Relaxed structures: CuPd(110) on ZrN(001) (rock salt structure)

The metal film is strained to fit the substrate, and the learned potential PET-MAD placed it. DFT then relaxed the substrate's upper half and the film's two nearest planes, with the rest of the film rigid.

The substrate's slab alone (24 N and 24 Zr atoms), relaxed in r2SCAN+rVV10:
48
Lattice="3.2365 6.4731 0 -6.4731 6.4731 0 0 0 26.9114" pbc="T T F"
N 0 -0.001 5.5
N -3.236 3.236 5.5
N 0 3.236 5.5
N -3.236 6.473 5.5
N 0 6.473 5.5
N -3.236 9.709 5.5
Zr -1.618 1.618 5.649
Zr -4.855 4.855 5.649
Zr -1.618 4.854 5.649
Zr 1.618 4.854 5.649
Zr -4.855 8.091 5.649
Zr -1.618 8.091 5.649
Zr 0 0 7.828
N -1.618 1.618 7.828
Zr -3.236 3.237 7.828
Zr 0 3.236 7.828
N -4.855 4.855 7.828
N -1.618 4.855 7.828
N 1.618 4.855 7.828
Zr -3.236 6.473 7.828
Zr 0 6.473 7.828
N -4.855 8.091 7.828
N -1.618 8.091 7.828
Zr -3.236 9.71 7.828
N -0.001 3.236 10.145
Zr -1.619 4.854 10.095
Zr 1.617 4.854 10.095
N -3.237 6.472 10.145
N -0.001 6.472 10.145
N 3.236 6.472 10.145
Zr -4.856 8.09 10.095
Zr -1.619 8.09 10.095
Zr 1.617 8.09 10.095
N -3.237 9.709 10.145
N -0.001 9.709 10.145
Zr -1.619 11.327 10.095
Zr -0.001 3.235 12.297
Zr -3.237 6.472 12.297
Zr -0.001 6.472 12.297
Zr 3.236 6.472 12.297
Zr -3.237 9.708 12.297
Zr -0.001 9.708 12.297
N -1.62 4.853 12.443
N 1.617 4.853 12.443
N -4.856 8.09 12.443
N -1.62 8.09 12.443
N 1.617 8.09 12.443
N -1.62 11.326 12.443

The strained film alone (20 Cu and 20 Pd atoms), relaxed in r2SCAN+rVV10:
40
Lattice="3.2365 6.4731 0 -6.4731 6.4731 0 0 0 26.9114" pbc="T T F"
Cu -1.346 4.117 14.727
Cu 1.243 5.412 14.727
Cu -5.877 6.706 14.727
Cu -3.288 8.001 14.727
Cu -0.698 9.295 14.727
Pd 0.92 2.822 14.753
Pd -3.611 5.412 14.753
Pd -1.022 6.706 14.753
Pd 1.567 8.001 14.753
Pd -2.964 10.59 14.753
Cu -0.375 2.175 16.831
Pd -2.64 3.47 16.829
Pd -0.051 4.765 16.829
Cu -2.317 6.059 16.831
Pd 2.538 6.059 16.829
Pd -4.582 7.354 16.829
Cu 0.273 7.354 16.831
Pd -1.993 8.648 16.829
Cu -4.259 9.943 16.831
Cu -1.669 11.238 16.831
Pd 0.921 2.822 18.937
Cu -1.344 4.117 18.937
Pd -3.61 5.411 18.937
Cu 1.245 5.411 18.937
Cu -5.876 6.706 18.937
Pd -1.021 6.706 18.937
Cu -3.286 8.001 18.937
Pd 1.569 8.001 18.937
Cu -0.697 9.295 18.937
Pd -2.963 10.59 18.937
Cu -0.373 2.175 21.035
Pd -2.639 3.47 21.035
Pd -0.05 4.764 21.035
Cu -2.315 6.059 21.035
Pd 2.539 6.059 21.035
Pd -4.581 7.353 21.035
Cu 0.274 7.353 21.035
Pd -1.992 8.648 21.035
Cu -4.257 9.943 21.035
Cu -1.668 11.237 21.035
